Relaxed point defects in HgCdSe2 (P-4m2)

Each is one defect in a periodic cell, named by the atoms that it adds and removes. Nearby atoms may have rearranged, and its site needn't be the most stable one. Unless it was free, the lattice is the bulk crystal's, which may come from another functional.

One interstitial N atom (Cd12Hg12NSe24, charge -3), relaxed in r2SCAN+rVV10:
49
Lattice="-4.3355 -8.671 -6.1054 4.3355 -8.671 6.1054 -8.671 4.3355 6.1054" pbc="T T T"
Cd -6.678 -6.32 -2.923
Se -2.176 -12.732 -1.746
Se -2.267 -4.585 -1.709
Se -6.422 -8.669 -1.633
Se -2.033 -8.621 -1.367
Se -6.802 -4.272 -1.278
Hg -4.395 -4.365 -0.155
Hg -4.196 -13.001 -0.069
Hg -0.142 -12.88 -0.077
Hg -8.58 -8.591 -0.075
Hg -0.191 -4.504 -0.101
Hg -4.261 -8.592 -0.024
Hg 0.034 -8.71 0.219
Hg -12.734 -4.314 0.157
Hg -9.171 -4.323 0.182
N -10.989 -4.293 1.439
Se -4.26 -10.807 1.498
Se -0.2 -2.461 1.496
Se -4.328 -2.225 1.522
Se -0.33 -14.877 1.569
Se -8.46 -6.642 1.624
Se -4.269 -6.452 1.593
Se 0.048 -10.865 1.722
Se 0.153 -6.509 1.673
Se -8.506 -2.004 1.655
Cd -10.889 -6.103 2.698
Cd -10.959 -2.481 2.688
Cd -6.484 -10.788 2.915
Cd -2.188 -10.938 3.137
Cd -2.079 -6.452 3.055
Cd -2.206 -2.278 3.084
Cd -6.407 -2.133 3.141
Cd 2.223 -10.899 3.227
Cd -6.388 -6.556 3.169
Se -6.521 -13.063 4.109
Se -2.023 -8.665 4.519
Se -6.484 -8.751 4.62
Se -6.521 -4.339 4.618
Se -6.505 0.038 4.62
Se 2.433 -8.673 4.657
Se -2.203 -4.376 4.692
Hg -4.209 -8.776 6.017
Hg 0.195 -8.737 6.071
Hg -4.396 -4.362 6.238
Se -4.459 -6.606 7.598
Se -0.014 -6.54 7.557
Se -4.368 -2.108 7.599
Cd -2.227 -6.643 8.977
Cd -6.371 -2.101 9.325

One interstitial N atom (Cd12Hg12NSe24, charge -1), loosely relaxed in r2SCAN+rVV10:
49
Lattice="-4.3355 -8.671 -6.1054 4.3355 -8.671 6.1054 -8.671 4.3355 6.1054" pbc="T T T"
N -4.589 -6.578 -3.471
Cd -2.303 -10.774 -3.082
Cd -2.54 -6.423 -2.944
Cd -6.526 -6.406 -2.511
Se -2.149 -12.962 -1.659
Se -2.061 -8.653 -1.546
Se -2.085 -4.254 -1.496
Se -6.569 -8.764 -1.321
Se -6.566 -4.116 -1.262
Hg -4.229 -8.725 -0.045
Hg -4.22 -4.18 0.005
Hg -4.127 -13.181 0.075
Hg 0.022 -8.885 0.097
Hg -0.014 -4.268 0.206
Hg -8.755 -4.269 0.269
Se -0.728 -15.223 0.91
Se -0.004 -11.123 1.46
Se -4.228 -10.893 1.515
Se -0.035 -6.582 1.504
Se -4.261 -6.47 1.454
Se -0.084 -1.966 1.483
Se -8.724 -6.55 1.6
Se -8.951 -2.068 1.699
Se -4.428 -2.135 1.712
Cd -6.443 -6.372 2.915
Cd -6.423 -10.862 2.973
Cd -2.093 -10.839 3.059
Cd -2.178 -6.506 3.071
Cd 2.059 -6.538 3.096
Cd -6.692 -2.165 3.113
Cd -2.17 -2.124 3.099
Se -6.197 -8.602 4.325
Se -6.21 -13.109 4.366
Se 2.191 -8.78 4.46
Se -1.993 -8.669 4.591
Se -6.496 -4.342 4.592
Se -2.015 -4.338 4.578
Se -6.57 -0.017 4.649
Hg -8.333 -12.89 5.806
Hg -8.305 -8.918 5.793
Hg -4.223 -4.336 6.016
Hg -4.156 -8.769 6.08
Hg 0.232 -8.686 6.196
Hg -4.437 -0.139 6.235
Se -4.312 -6.535 7.58
Se 0.142 -6.575 7.826
Se -4.37 -2.297 7.763
Cd -6.522 -6.558 9.033
Cd -2.155 -6.672 9.059

One interstitial N atom (Cd12Hg12NSe24, charge +1, atomic moments summing to 1.3 μB), loosely relaxed in r2SCAN+rVV10:
49
Lattice="-4.3355 -8.671 -6.1054 4.3355 -8.671 6.1054 -8.671 4.3355 6.1054" pbc="T T T"
N -4.353 -6.503 -3.653
Cd -2.253 -6.506 -2.833
Cd -6.448 -6.5 -2.745
Se -2.225 -12.98 -1.624
Se -2.15 -8.734 -1.474
Se -2.158 -4.278 -1.474
Se -6.47 -8.744 -1.433
Se -6.518 -4.272 -1.406
Hg -4.278 -13.045 0.096
Hg -4.293 -8.718 0.093
Hg -8.695 -4.327 0.143
Hg -4.31 -4.289 0.067
Se -0.224 -15.183 0.725
Se -4.264 -6.5 1.548
Se -4.312 -10.879 1.621
Se -0.012 -10.826 1.595
Se -8.643 -6.551 1.567
Se 0.006 -6.524 1.597
Se -4.381 -2.166 1.647
Se -0.043 -2.203 1.59
Se -8.821 -2.163 1.653
Cd -6.525 -10.86 3.047
Cd -10.835 -6.454 3.001
Cd -6.435 -6.494 3.012
Cd -2.173 -10.839 3.129
Cd -2.152 -6.526 3.117
Cd -6.595 -2.191 3.09
Cd -2.209 -2.189 3.116
Se -6.412 -13.051 4.525
Se -6.398 -8.671 4.523
Se 2.083 -8.736 4.479
Se -2.129 -8.681 4.634
Se -6.488 -4.369 4.574
Se -2.077 -4.357 4.605
Se -6.514 -0.001 4.566
Hg -8.645 -8.159 5.731
Hg -8.668 3.805 5.722
Hg -4.286 -4.365 6.057
Hg -8.62 -4.307 6.135
Hg -8.638 -0.057 6.147
Hg -4.37 -0.039 6.108
Hg -4.285 -8.706 6.183
Hg 0.027 -8.7 6.196
Se -4.323 -2.211 7.643
Se -4.251 -6.5 7.654
Se 0.199 -6.535 7.727
Cd -6.444 -6.575 9.082
Cd -2.04 -6.55 9.105
Cd -6.461 -2.189 9.143

One interstitial N atom (Cd12Hg12NSe24, charge +3), loosely relaxed in r2SCAN+rVV10:
49
Lattice="-4.3355 -8.671 -6.1054 4.3355 -8.671 6.1054 -8.671 4.3355 6.1054" pbc="T T T"
Se -4.243 -7.007 -4.452
N -3.354 -8.633 -3.937
Cd -6.453 -6.556 -2.956
Se -2.604 -8.622 -2.174
Se -6.763 -8.677 -1.466
Se -6.632 -4.351 -1.532
Se -2.268 -13.199 -1.358
Se -2.346 -4.124 -1.362
Hg -4.468 -8.648 -0.221
Hg -4.672 -4.403 0.165
Hg -8.659 -4.324 0.259
Hg -8.725 -8.759 0.352
Se -4.273 -10.718 1.463
Se -4.279 -6.61 1.497
Se -0.03 -6.415 1.491
Se -0.05 -11.001 1.55
Se -4.284 -2.253 1.64
Se 0.134 -1.605 1.637
Se -8.619 -6.518 1.705
Se -8.589 -2.096 1.658
Cd -6.418 -10.845 2.968
Cd -10.774 -1.666 2.992
Cd -2.226 -10.849 3.098
Cd -10.783 -6.905 3.086
Cd -6.362 -6.628 3.082
Cd -2.177 -6.54 3.059
Cd -2.081 -2.066 3.081
Cd -6.407 -2.104 3.16
Se 1.852 -8.684 4.516
Se -6.537 -4.386 4.509
Se -2.073 -4.316 4.454
Se -6.313 -12.971 4.567
Se -6.296 -8.774 4.614
Se -2.096 -8.679 4.558
Se -6.378 0.089 4.632
Hg -8.672 -0.285 5.648
Hg -8.573 -8.403 5.665
Hg -4.265 -4.352 5.885
Hg -4.123 -8.601 6.238
Hg -0.227 -4.309 6.318
Hg -0.179 -8.726 6.382
Hg -8.211 -4.389 6.494
Se 0.068 -6.495 7.713
Se -4.289 -6.4 7.661
Se -4.33 -2.357 7.714
Cd -6.474 -6.496 9.094
Cd -2.121 -6.466 9.149
Cd -6.522 -2.179 9.129
Hg -4.409 -4.295 11.288

One interstitial N atom (Cd12Hg12NSe24, charge +5), relaxed in r2SCAN+rVV10:
49
Lattice="-4.3355 -8.671 -6.1054 4.3355 -8.671 6.1054 -8.671 4.3355 6.1054" pbc="T T T"
Se -4.293 -7.037 -4.384
N -3.699 -8.631 -3.662
Cd -6.635 -6.523 -2.887
Se -2.654 -8.621 -2.151
Se -6.558 -4.302 -1.542
Se -2.172 -13.234 -1.378
Se -6.743 -8.66 -1.436
Se -2.292 -4.082 -1.355
Hg -4.611 -8.686 0.004
Hg -4.577 -4.427 0.133
Hg -8.564 -4.28 0.187
Hg -8.818 -8.764 0.386
Se -0.001 -11.012 1.548
Se -4.215 -10.793 1.486
Se -4.229 -6.589 1.519
Se 0.023 -6.436 1.491
Se -4.331 -2.257 1.608
Se -8.641 -2.097 1.633
Se -8.635 -6.482 1.653
Se 0.093 -1.568 1.717
Cd -6.408 -10.887 2.947
Cd -6.373 -6.607 3.042
Cd -10.77 -1.615 3.007
Cd -2.146 -10.79 3.097
Cd -10.74 -6.927 3.107
Cd -2.107 -6.558 3.058
Cd -6.453 -2.096 3.143
Cd -2.262 -2.092 3.17
Se -2.046 -4.335 4.445
Se -6.264 -8.783 4.535
Se 1.844 -8.666 4.504
Se -6.545 -4.383 4.477
Se -6.316 -12.977 4.587
Se -2.099 -8.663 4.581
Se -6.365 0.11 4.595
Hg -8.489 -8.352 5.653
Hg -8.635 -0.352 5.651
Hg -4.281 -4.418 5.83
Hg -4.161 -8.595 6.212
Hg -0.125 -4.304 6.206
Hg -0.192 -8.733 6.385
Hg -8.177 -4.408 6.499
Se 0.052 -6.473 7.645
Se -4.272 -6.403 7.633
Se -4.272 -2.383 7.637
Cd -6.432 -6.467 9.085
Cd -2.115 -6.443 9.12
Cd -6.448 -2.199 9.081
Hg -4.422 -4.31 11.215

One interstitial N atom (Cd12Hg12NSe24, charge -2, atomic moments summing to 0.7 μB), loosely relaxed in r2SCAN+rVV10:
49
Lattice="-4.3355 -8.671 -6.1054 4.3355 -8.671 6.1054 -8.671 4.3355 6.1054" pbc="T T T"
Cd -6.667 -6.339 -2.93
Se -2.185 -12.784 -1.742
Se -2.251 -4.554 -1.723
Se -6.45 -8.677 -1.634
Se -2.132 -8.656 -1.466
Se -6.738 -4.269 -1.323
Hg -4.367 -4.361 -0.153
Hg -4.218 -13.01 -0.08
Hg -0.139 -12.874 -0.078
Hg -0.206 -4.516 -0.081
Hg -8.587 -8.665 -0.048
Hg -4.322 -8.626 -0.013
Hg 0.009 -8.709 0.067
Hg -12.8 -4.314 0.195
Hg -9.061 -4.31 0.218
N -10.98 -4.311 1.448
Se -4.273 -10.828 1.51
Se -0.21 -2.447 1.489
Se -4.324 -2.224 1.514
Se -0.314 -14.894 1.556
Se -8.463 -6.624 1.575
Se 0.123 -6.562 1.617
Se -4.253 -6.463 1.559
Se -8.522 -2.014 1.614
Se 0.038 -10.819 1.656
Cd -10.887 -6.204 2.68
Cd -10.958 -2.425 2.693
Cd -6.445 -10.753 2.998
Cd -2.08 -6.477 3.046
Cd -2.167 -10.913 3.116
Cd -6.374 -6.538 3.121
Cd -2.217 -2.281 3.091
Cd -6.41 -2.129 3.108
Cd 2.19 -10.873 3.198
Se -6.476 -13.019 4.302
Se -2.035 -8.665 4.532
Se -6.473 -8.689 4.638
Se -6.491 -4.334 4.586
Se -6.517 0.001 4.647
Se 2.39 -8.67 4.663
Se -2.202 -4.392 4.668
Hg -4.2 -8.688 6.052
Hg 0.163 -8.711 6.101
Hg -4.384 -4.365 6.216
Se -0.035 -6.513 7.594
Se -4.396 -6.557 7.675
Se -4.315 -2.146 7.656
Cd -2.189 -6.617 9.107
Cd -6.406 -2.133 9.286

One interstitial N atom (Cd12Hg12NSe24, charge +2, atomic moments summing to 0.7 μB), loosely relaxed in r2SCAN+rVV10:
49
Lattice="-4.3355 -8.671 -6.1054 4.3355 -8.671 6.1054 -8.671 4.3355 6.1054" pbc="T T T"
N -4.53 -6.422 -4.138
Cd -2.468 -6.487 -3.083
Cd -6.507 -6.49 -2.89
Se -2.25 -8.668 -1.595
Se -2.224 -4.319 -1.596
Se -6.465 -8.682 -1.483
Se -6.473 -4.324 -1.445
Se -1.956 -13.028 -1.312
Hg -0.071 -4.558 -0.063
Hg -4.308 -13.033 0.033
Hg -4.309 -8.737 0.101
Hg -8.616 -4.351 0.114
Hg -4.273 -4.266 0.072
Se -0.532 -15.118 0.318
Se -8.684 -6.566 1.55
Se -4.256 -6.491 1.512
Se -4.397 -10.884 1.615
Se -8.894 -2.18 1.598
Se -4.44 -2.151 1.619
Se -0.058 -10.576 1.691
Se 0.004 -6.519 1.676
Se -0.046 -2.441 1.722
Cd -6.444 -6.452 2.932
Cd -6.672 -10.841 2.967
Cd -2.288 -10.873 3.149
Cd -10.787 -6.57 3.115
Cd -2.204 -6.5 3.138
Cd 2.204 -6.473 3.13
Cd -6.669 -2.163 3.058
Cd -2.305 -2.153 3.126
Se -6.287 -8.657 4.448
Se -6.385 -13.007 4.491
Se -6.544 -4.351 4.536
Se -6.584 0.036 4.524
Se -2.083 -8.685 4.607
Se -2.135 -4.326 4.612
Se 2.35 -8.677 4.681
Hg -8.113 -7.775 5.924
Hg -8.306 3.466 5.907
Hg -8.734 -4.117 5.999
Hg -4.393 0.005 5.996
Hg 0.105 -8.722 6.118
Hg -4.358 -4.356 6.054
Hg -4.166 -8.714 6.204
Se -4.337 -6.489 7.638
Se -4.439 -2.156 7.571
Se 0.114 -6.538 7.658
Cd -2.107 -6.514 9.048
Cd -6.466 -6.446 9.17

One interstitial N atom (Cd12Hg12NSe24, charge +4, atomic moments summing to 0.7 μB), loosely relaxed in r2SCAN+rVV10:
49
Lattice="-4.3355 -8.671 -6.1054 4.3355 -8.671 6.1054 -8.671 4.3355 6.1054" pbc="T T T"
Se -4.303 -7.014 -4.376
N -3.731 -8.625 -3.642
Cd -6.603 -6.528 -2.905
Se -2.684 -8.62 -2.115
Se -6.558 -4.311 -1.543
Se -2.193 -13.188 -1.415
Se -6.739 -8.666 -1.447
Se -2.282 -4.128 -1.389
Hg -4.591 -8.684 -0.007
Hg -4.553 -4.411 0.112
Hg -8.591 -4.296 0.168
Hg -8.786 -8.748 0.329
Se -4.234 -10.799 1.493
Se -4.246 -6.574 1.516
Se 0.017 -6.453 1.518
Se -0.003 -10.992 1.566
Se -8.625 -6.484 1.64
Se -4.325 -2.25 1.6
Se -8.621 -2.108 1.616
Se 0.071 -1.572 1.722
Cd -6.416 -10.871 2.956
Cd -6.383 -6.591 3.039
Cd -10.753 -1.692 3.005
Cd -2.167 -10.804 3.099
Cd -10.74 -6.861 3.081
Cd -2.134 -6.558 3.058
Cd -6.449 -2.108 3.128
Cd -2.238 -2.097 3.151
Se -6.293 -8.758 4.536
Se 1.871 -8.673 4.516
Se -6.502 -4.375 4.49
Se -2.056 -4.34 4.452
Se -6.322 -12.981 4.566
Se -2.102 -8.669 4.575
Se -6.382 0.085 4.59
Hg -8.526 -8.293 5.639
Hg -8.642 -0.416 5.646
Hg -4.252 -4.397 5.886
Hg -4.181 -8.611 6.195
Hg -0.115 -4.317 6.204
Hg -0.162 -8.722 6.356
Hg -8.126 -4.402 6.506
Se -4.279 -6.423 7.635
Se 0.045 -6.48 7.665
Se -4.283 -2.349 7.654
Cd -6.428 -6.472 9.099
Cd -2.127 -6.458 9.126
Cd -6.443 -2.198 9.103
Hg -4.404 -4.311 11.318

One interstitial N atom (Cd24Hg24NSe48, atomic moments summing to 0.7 μB), relaxed in r2SCAN+rVV10:
97
Lattice="8.671 0 -12.2108 4.3355 13.0065 -6.1054 8.671 4.3355 12.2108" pbc="T T T"
Se 10.849 8.698 -13.767
Se 15.148 13.014 -13.772
Se 10.805 12.883 -13.599
Hg 8.908 4.484 -12.525
Hg 13.002 8.717 -12.204
Hg 13.051 12.986 -12.153
Se 8.68 6.438 -10.729
Se 13 6.53 -10.677
Se 8.676 10.775 -10.692
Se 17.294 15.169 -10.732
Se 13.001 10.834 -10.6
N 8.5 2.161 -9.771
Cd 10.821 6.528 -9.188
Cd 10.582 2.214 -9.137
Cd 15.185 10.845 -9.129
Cd 10.804 10.871 -9.141
Cd 6.523 2.144 -8.762
Se 6.675 12.978 -7.761
Se 10.832 4.391 -7.654
Se 6.517 8.648 -7.692
Se 10.815 8.685 -7.674
Se 15.148 13.04 -7.666
Se 10.793 13.053 -7.671
Se 15.163 8.672 -7.643
Se 6.487 4.449 -7.54
Hg 12.967 13.07 -6.155
Hg 8.708 4.443 -6.071
Hg 13.002 4.372 -6.11
Hg 8.659 8.689 -6.126
Hg 12.978 8.69 -6.127
Hg 17.33 13.05 -6.141
Hg 8.724 13.046 -6.007
Se 4.342 2.183 -4.61
Se 8.678 2.212 -4.579
Se 12.986 6.536 -4.574
Se 4.362 6.591 -4.586
Se 8.661 10.84 -4.554
Se 4.312 10.918 -4.597
Se 12.945 10.884 -4.63
Se 17.318 10.88 -4.586
Se 12.915 15.194 -4.56
Se 17.3 15.198 -4.571
Se 8.689 6.58 -4.499
Cd 6.503 2.2 -3.099
Cd 10.832 2.216 -3.053
Cd 15.153 6.532 -3.067
Cd 6.471 10.856 -3.072
Cd 15.107 10.897 -3.138
Cd 19.514 10.939 -3.138
Cd 15.115 15.189 -3.08
Cd 19.47 15.203 -3.077
Cd 6.49 6.531 -3.028
Cd 10.859 6.531 -3.001
Cd 10.836 10.811 -3.046
Se 15.127 4.294 -1.653
Se 2.395 4.388 -1.721
Se 6.546 4.342 -1.551
Se 15.175 8.747 -1.635
Se 10.818 13.01 -1.581
Se 15.163 13.022 -1.577
Se 10.907 4.357 -1.506
Se 6.499 8.707 -1.536
Se 10.914 8.685 -1.487
Hg 4.434 4.345 0.041
Hg 8.727 4.35 -0.005
Hg 8.699 8.692 -0.029
Hg 8.651 12.979 -0.04
Hg 12.993 13.006 -0.04
Hg 17.337 12.953 -0.039
Hg 17.231 17.303 0.039
Hg 13.097 4.429 0.07
Hg 13.134 8.602 0.059
Se 16.653 6.543 0.708
Se 8.667 6.525 1.531
Se 8.66 10.846 1.543
Se 13.002 10.844 1.511
Se 12.996 15.167 1.523
Se 4.139 2.207 1.586
Se 13.106 6.519 1.697
Cd 6.376 2.175 3.024
Cd 6.499 6.525 3.037
Cd 10.839 6.521 3.031
Cd 10.844 10.843 3.03
Cd 15.174 10.813 2.992
Cd 10.784 15.126 2.967
Cd 15.184 15.118 2.991
Se 6.473 4.346 4.529
Se 10.789 4.344 4.541
Se 10.837 13.012 4.54
Se 10.804 8.685 4.553
Hg 13.131 17.169 5.784
Hg 8.629 4.328 6.09
Hg 8.654 8.686 6.123
Hg 12.927 8.738 6.132
Hg 13.027 13.085 6.063
Se 8.659 6.5 7.639
Cd 10.843 6.496 9.096
